Relaxed surfaces of NiMgSnTi3O10 (P-1)

Miller indices refer to the conventional cell with roughly a = 10.1 Å, b = 7.6 Å, c = 5.2 Å, alpha = 111.1°, beta = 90.0°, gamma = 90.0°. A slab's termination, or an adsorbate's site, needn't be the most stable one. Unless it was free, the lattice is the bulk crystal's, which may come from another functional.

A (02-1) slab with OH added as an adsorbate (1 H, 6 Mg, 6 Ni, 61 O, 6 Sn and 18 Ti atoms, net moment 11 μB), relaxed in r2SCAN with the first 48 atoms held:
98
Lattice="10.0254 0 0 -0.1522 10.5162 0 0 0 24.081" pbc="T T F"
O 5.612 4.674 6.072
O 5.442 10.049 6.135
O 2.39 3.746 6.195
O 9.498 4.755 6.276
O 9.389 10.015 6.263
O 2.359 9.182 6.433
Mg 7.495 9.034 6.593
Ni 7.519 3.737 6.67
Sn 4.284 3.309 6.769
O 6.018 7.775 6.756
Ti 4.213 8.687 6.799
O 8.924 2.398 6.886
Ti 0.735 3.394 6.938
O 8.867 7.606 6.854
O 6.204 2.355 6.96
Ti 0.617 8.662 6.959
O 3.93 1.478 7.349
O 3.78 6.945 7.349
O 1.109 1.634 7.506
O 1.063 6.92 7.534
Ti 5.751 0.694 7.561
Ti 9.417 0.809 7.6
Sn 5.621 6.037 7.594
Ti 9.384 6.042 7.587
Mg 2.507 0.321 7.946
O 7.505 5.249 7.999
O 7.412 10.502 7.974
Ni 2.474 5.742 8.118
O 4.224 9.639 8.341
O 4.167 4.533 8.38
O 0.833 4.404 8.454
O 0.631 9.652 8.463
O 5.669 0.958 9.599
O 9.436 1.036 9.647
O 9.407 6.266 9.646
O 5.561 6.333 9.655
O 2.532 0.285 10.011
Mg 7.544 5.184 10.023
Ni 7.444 10.426 10.027
O 2.452 5.533 10.125
Ti 0.674 4.722 10.43
Ti 4.303 4.734 10.378
Ti 0.573 9.972 10.44
Sn 4.233 9.97 10.368
O 8.91 3.804 10.505
O 6.103 3.968 10.469
O 8.832 9.091 10.504
O 6.128 9.077 10.591
O 3.836 3.091 10.992
O 1.056 8.355 11.019
Ti 9.386 2.189 11.135
O 1.129 3.067 11.073
Ti 9.268 7.442 11.14
O 3.872 8.197 11.103
Sn 5.736 2.196 11.212
Ti 5.679 7.431 11.243
O 7.508 6.664 11.502
Mg 2.415 7.007 11.491
O 7.586 1.353 11.586
Ni 2.528 1.74 11.551
O 0.649 0.611 11.94
O 4.431 5.836 11.918
O 0.546 5.875 11.925
O 4.428 0.706 11.978
O 9.35 2.495 13.126
O 9.289 7.784 13.093
O 5.752 2.536 13.232
O 5.706 7.675 13.314
O 2.423 6.96 13.476
O 2.536 1.63 13.606
Mg 7.596 1.284 13.669
Ni 7.464 6.598 13.696
Ti 0.613 6.122 13.933
Ti 0.707 0.894 13.952
Ti 4.418 0.923 14.014
Sn 4.3 6.156 13.956
O 8.904 5.324 14.136
O 9.028 0.008 14.203
O 6.13 0.101 14.179
O 6.157 5.293 14.371
Ti 9.335 3.532 14.61
O 1.13 4.549 14.614
Ti 9.308 8.743 14.616
O 1.116 9.744 14.57
O 3.698 9.761 14.626
O 3.924 4.372 14.711
Ti 5.735 3.513 14.766
Ni 2.432 8.482 14.859
Mg 2.478 3.113 14.957
O 7.609 2.996 15.119
Sn 5.63 8.85 15.085
O 7.651 8.134 15.185
O 0.573 2.178 15.309
O 0.674 7.465 15.284
O 4.521 2.119 15.409
O 3.979 7.493 15.46
O 5.684 9.356 16.98
H 6.547 9.141 17.347

A (02-1) slab with OH added as an adsorbate (1 H, 6 Mg, 6 Ni, 61 O, 6 Sn and 18 Ti atoms, net moment 11 μB), relaxed in r2SCAN with the first 48 atoms held:
98
Lattice="10.0254 0 0 -0.1522 10.5162 0 0 0 24.081" pbc="T T F"
O 5.612 4.674 6.072
O 5.442 10.049 6.135
O 2.39 3.746 6.195
O 9.498 4.755 6.276
O 9.389 10.015 6.263
O 2.359 9.182 6.433
Mg 7.495 9.034 6.593
Ni 7.519 3.737 6.67
Sn 4.284 3.309 6.769
O 6.018 7.775 6.756
Ti 4.213 8.687 6.799
O 8.924 2.398 6.886
Ti 0.735 3.394 6.938
O 8.867 7.606 6.854
O 6.204 2.355 6.96
Ti 0.617 8.662 6.959
O 3.93 1.478 7.349
O 3.78 6.945 7.349
O 1.109 1.634 7.506
O 1.063 6.92 7.534
Ti 5.751 0.694 7.561
Ti 9.417 0.809 7.6
Sn 5.621 6.037 7.594
Ti 9.384 6.042 7.587
Mg 2.507 0.321 7.946
O 7.505 5.249 7.999
O 7.412 10.502 7.974
Ni 2.474 5.742 8.118
O 4.224 9.639 8.341
O 4.167 4.533 8.38
O 0.833 4.404 8.454
O 0.631 9.652 8.463
O 5.669 0.958 9.599
O 9.436 1.036 9.647
O 9.407 6.266 9.646
O 5.561 6.333 9.655
O 2.532 0.285 10.011
Mg 7.544 5.184 10.023
Ni 7.444 10.426 10.027
O 2.452 5.533 10.125
Ti 0.674 4.722 10.43
Ti 4.303 4.734 10.378
Ti 0.573 9.972 10.44
Sn 4.233 9.97 10.368
O 8.91 3.804 10.505
O 6.103 3.968 10.469
O 8.832 9.091 10.504
O 6.128 9.077 10.591
O 3.833 3.109 11.015
Ti 9.382 2.189 11.139
O 1.139 3.081 11.055
Ti 9.286 7.439 11.147
O 1.034 8.359 11.12
Ti 5.676 7.425 11.189
O 3.877 8.21 11.161
Sn 5.734 2.209 11.281
Ni 2.518 1.746 11.543
O 7.507 6.594 11.461
O 7.591 1.361 11.57
Mg 2.422 6.987 11.552
O 0.679 0.606 11.912
O 0.542 5.917 11.934
O 4.417 5.868 11.913
O 4.435 0.691 11.968
O 9.385 2.497 13.086
O 5.964 7.603 13.221
O 8.97 7.694 13.154
O 5.73 2.454 13.327
Ni 7.481 6.398 13.5
O 2.513 1.666 13.572
O 2.459 6.906 13.569
Mg 7.568 1.363 13.655
O 8.99 0.004 14.012
Ti 0.703 0.86 13.957
Ti 4.387 0.979 13.988
O 8.837 5.284 14.025
Ti 0.57 6.143 13.971
Sn 4.362 6.14 13.955
O 6.221 5.272 14.157
O 6.191 0.191 14.349
O 3.78 9.767 14.485
Ti 9.33 3.467 14.604
Ti 9.19 8.805 14.647
O 1.064 4.586 14.703
O 1.021 9.791 14.695
O 3.944 4.405 14.752
Sn 5.688 8.862 14.835
Ni 2.433 8.449 14.861
Mg 2.46 3.129 14.967
O 7.68 2.932 15.079
Ti 5.648 3.5 15.079
O 0.558 2.156 15.312
O 0.46 7.44 15.258
O 4.356 2.092 15.444
O 4.36 7.486 15.475
O 7.588 8.471 15.455
O 5.926 3.94 16.814
H 6.73 3.769 17.308

A (02-1) slab with OH added as an adsorbate (1 H, 6 Mg, 6 Ni, 61 O, 6 Sn and 18 Ti atoms, net moment 13 μB), relaxed in r2SCAN with the first 48 atoms held:
98
Lattice="10.0254 0 0 -0.1522 10.5162 0 0 0 24.081" pbc="T T F"
O 5.612 4.674 6.072
O 5.442 10.049 6.135
O 2.39 3.746 6.195
O 9.498 4.755 6.276
O 9.389 10.015 6.263
O 2.359 9.182 6.433
Mg 7.495 9.034 6.593
Ni 7.519 3.737 6.67
Sn 4.284 3.309 6.769
O 6.018 7.775 6.756
Ti 4.213 8.687 6.799
O 8.924 2.398 6.886
Ti 0.735 3.394 6.938
O 8.867 7.606 6.854
O 6.204 2.355 6.96
Ti 0.617 8.662 6.959
O 3.93 1.478 7.349
O 3.78 6.945 7.349
O 1.109 1.634 7.506
O 1.063 6.92 7.534
Ti 5.751 0.694 7.561
Ti 9.417 0.809 7.6
Sn 5.621 6.037 7.594
Ti 9.384 6.042 7.587
Mg 2.507 0.321 7.946
O 7.505 5.249 7.999
O 7.412 10.502 7.974
Ni 2.474 5.742 8.118
O 4.224 9.639 8.341
O 4.167 4.533 8.38
O 0.833 4.404 8.454
O 0.631 9.652 8.463
O 5.669 0.958 9.599
O 9.436 1.036 9.647
O 9.407 6.266 9.646
O 5.561 6.333 9.655
O 2.532 0.285 10.011
Mg 7.544 5.184 10.023
Ni 7.444 10.426 10.027
O 2.452 5.533 10.125
Ti 0.674 4.722 10.43
Ti 4.303 4.734 10.378
Ti 0.573 9.972 10.44
Sn 4.233 9.97 10.368
O 8.91 3.804 10.505
O 6.103 3.968 10.469
O 8.832 9.091 10.504
O 6.128 9.077 10.591
O 3.835 3.087 10.988
Ti 9.389 2.191 11.139
O 1.131 3.074 11.074
Ti 9.292 7.445 11.145
O 3.859 8.198 11.116
O 1.054 8.361 11.079
Sn 5.728 2.194 11.213
Ti 5.658 7.434 11.203
O 7.512 6.626 11.439
O 7.582 1.364 11.572
Ni 2.52 1.738 11.551
Mg 2.424 6.982 11.597
O 0.675 0.617 11.928
O 4.367 5.837 11.937
O 4.445 0.687 11.98
O 0.584 5.9 11.95
O 9.342 2.503 13.117
O 9.108 7.746 13.106
O 5.728 2.501 13.242
O 5.824 7.621 13.182
Ni 7.492 6.392 13.435
Mg 7.6 1.323 13.638
O 2.552 1.644 13.603
O 2.463 6.971 13.678
Ti 0.694 0.827 13.965
Ti 4.356 0.924 14.02
O 8.903 5.219 14.032
Ti 0.574 6.107 14.005
Sn 4.35 6.126 13.999
O 9.005 0.022 14.078
O 6.177 0.157 14.235
O 6.186 5.179 14.181
Ti 9.348 3.484 14.625
Ti 9.218 8.758 14.614
O 1.04 9.713 14.609
O 3.762 9.74 14.58
O 1.1 4.547 14.736
Ti 5.744 3.465 14.776
O 3.949 4.381 14.83
Sn 5.71 8.834 14.807
Mg 2.476 3.11 14.996
O 7.602 2.966 15.141
Ni 2.442 8.453 15.127
O 0.583 2.128 15.312
O 0.373 7.375 15.322
O 4.5 2.088 15.434
O 7.593 8.429 15.394
O 4.493 7.432 15.534
O 2.367 8.524 16.919
H 1.446 8.401 17.192

A (02-1) slab (6 Mg, 6 Ni, 60 O, 6 Sn and 18 Ti atoms, net moment 12 μB), relaxed in r2SCAN with the first 48 atoms held:
96
Lattice="10.0254 0 0 -0.1522 10.5162 0 0 0 24.081" pbc="T T F"
O 5.612 4.674 6.072
O 5.442 10.049 6.135
O 2.39 3.746 6.195
O 9.498 4.755 6.276
O 9.389 10.015 6.263
O 2.359 9.182 6.433
Mg 7.495 9.034 6.593
Ni 7.519 3.737 6.67
Sn 4.284 3.309 6.769
O 6.018 7.775 6.756
Ti 4.213 8.687 6.799
O 8.924 2.398 6.886
Ti 0.735 3.394 6.938
O 8.867 7.606 6.854
O 6.204 2.355 6.96
Ti 0.617 8.662 6.959
O 3.93 1.478 7.349
O 3.78 6.945 7.349
O 1.109 1.634 7.506
O 1.063 6.92 7.534
Ti 5.751 0.694 7.561
Ti 9.417 0.809 7.6
Sn 5.621 6.037 7.594
Ti 9.384 6.042 7.587
Mg 2.507 0.321 7.946
O 7.505 5.249 7.999
O 7.412 10.502 7.974
Ni 2.474 5.742 8.118
O 4.224 9.639 8.341
O 4.167 4.533 8.38
O 0.833 4.404 8.454
O 0.631 9.652 8.463
O 5.669 0.958 9.599
O 9.436 1.036 9.647
O 9.407 6.266 9.646
O 5.561 6.333 9.655
O 2.532 0.285 10.011
Mg 7.544 5.184 10.023
Ni 7.444 10.426 10.027
O 2.452 5.533 10.125
Ti 0.674 4.722 10.43
Ti 4.303 4.734 10.378
Ti 0.573 9.972 10.44
Sn 4.233 9.97 10.368
O 8.91 3.804 10.505
O 6.103 3.968 10.469
O 8.832 9.091 10.504
O 6.128 9.077 10.591
O 3.835 3.088 10.99
Ti 9.39 2.192 11.14
O 1.131 3.073 11.077
O 3.86 8.196 11.112
O 1.052 8.361 11.076
Sn 5.729 2.195 11.213
Ti 5.659 7.431 11.203
Ti 9.287 7.443 11.15
O 7.511 6.631 11.456
O 7.582 1.363 11.569
Ni 2.519 1.738 11.555
Mg 2.418 6.981 11.558
O 0.679 0.613 11.935
O 4.401 5.832 11.926
O 0.556 5.899 11.935
O 4.445 0.69 11.982
O 9.331 2.513 13.118
O 9.129 7.759 13.127
O 5.738 2.525 13.24
O 5.796 7.632 13.2
Ni 7.488 6.422 13.462
Mg 7.608 1.326 13.634
O 2.552 1.662 13.607
O 2.458 6.915 13.583
Ti 0.697 0.839 13.98
Ti 4.364 0.953 14.021
O 8.899 5.243 14.047
Ti 0.578 6.122 13.994
Sn 4.341 6.126 13.987
O 9.006 0.013 14.075
O 6.185 0.169 14.229
O 6.183 5.218 14.231
Ti 9.345 3.501 14.623
Ti 9.226 8.769 14.644
O 3.759 9.809 14.622
O 1.095 4.558 14.728
O 1.038 9.766 14.695
Ti 5.75 3.477 14.783
O 3.945 4.388 14.825
Sn 5.679 8.854 14.812
Ni 2.443 8.427 14.912
Mg 2.466 3.129 14.988
O 7.603 2.981 15.149
O 0.574 2.148 15.317
O 0.464 7.409 15.305
O 4.522 2.114 15.447
O 7.572 8.418 15.386
O 4.352 7.489 15.509

A (02-1) slab (6 Mg, 6 Ni, 60 O, 6 Sn and 18 Ti atoms, net moment 12 μB), relaxed in HSE06+D4 with the first 48 atoms held:
96
Lattice="10.0254 0 0 -0.1522 10.5162 0 0 0 24.081" pbc="T T F"
O 5.612 4.674 6.072
O 5.442 10.049 6.135
O 2.39 3.746 6.195
O 9.498 4.755 6.276
O 9.389 10.015 6.263
O 2.359 9.182 6.433
Mg 7.495 9.034 6.593
Ni 7.519 3.737 6.67
Sn 4.284 3.309 6.769
O 6.018 7.775 6.756
Ti 4.213 8.687 6.799
O 8.924 2.398 6.886
Ti 0.735 3.394 6.938
O 8.867 7.606 6.854
O 6.204 2.355 6.96
Ti 0.617 8.662 6.959
O 3.93 1.478 7.349
O 3.78 6.945 7.349
O 1.109 1.634 7.506
O 1.063 6.92 7.534
Ti 5.751 0.694 7.561
Ti 9.417 0.809 7.6
Sn 5.621 6.037 7.594
Ti 9.384 6.042 7.587
Mg 2.507 0.321 7.946
O 7.505 5.249 7.999
O 7.412 10.502 7.974
Ni 2.474 5.742 8.118
O 4.224 9.639 8.341
O 4.167 4.533 8.38
O 0.833 4.404 8.454
O 0.631 9.652 8.463
O 5.669 0.958 9.599
O 9.436 1.036 9.647
O 9.407 6.266 9.646
O 5.561 6.333 9.655
O 2.532 0.285 10.011
Mg 7.544 5.184 10.023
Ni 7.444 10.426 10.027
O 2.452 5.533 10.125
Ti 0.674 4.722 10.43
Ti 4.303 4.734 10.378
Ti 0.573 9.972 10.44
Sn 4.233 9.97 10.368
O 8.91 3.804 10.505
O 6.103 3.968 10.469
O 8.832 9.091 10.504
O 6.128 9.077 10.591
O 3.844 3.1 10.974
Ti 9.389 2.199 11.119
O 1.117 3.085 11.063
Ti 9.281 7.459 11.13
O 3.862 8.199 11.097
O 1.044 8.372 11.061
Sn 5.729 2.196 11.19
Ti 5.652 7.447 11.181
O 7.51 6.659 11.417
O 7.584 1.386 11.542
Ni 2.521 1.749 11.532
Mg 2.408 6.997 11.526
O 0.676 0.611 11.914
O 4.416 5.825 11.903
O 0.548 5.901 11.909
O 4.453 0.696 11.958
O 9.333 2.506 13.073
O 5.791 7.617 13.148
O 9.138 7.761 13.08
O 5.729 2.521 13.202
Ni 7.477 6.401 13.416
O 2.454 6.886 13.546
Mg 7.614 1.307 13.588
O 2.559 1.638 13.589
Ti 0.695 0.825 13.939
Ti 0.564 6.11 13.947
Sn 4.334 6.1 13.948
O 9.016 0.008 14.029
Ti 4.377 0.946 13.983
O 8.903 5.226 13.993
O 6.187 0.151 14.153
O 6.168 5.204 14.201
Ti 9.338 3.494 14.561
Ti 9.226 8.765 14.584
O 1.027 9.756 14.636
O 3.778 9.807 14.565
Ti 5.751 3.463 14.728
O 1.077 4.548 14.665
Sn 5.684 8.845 14.733
O 3.943 4.356 14.761
Ni 2.451 8.425 14.842
Mg 2.442 3.134 14.91
O 7.606 2.978 15.077
O 0.562 2.144 15.249
O 0.436 7.394 15.238
O 7.574 8.424 15.303
O 4.569 2.091 15.396
O 4.37 7.484 15.434
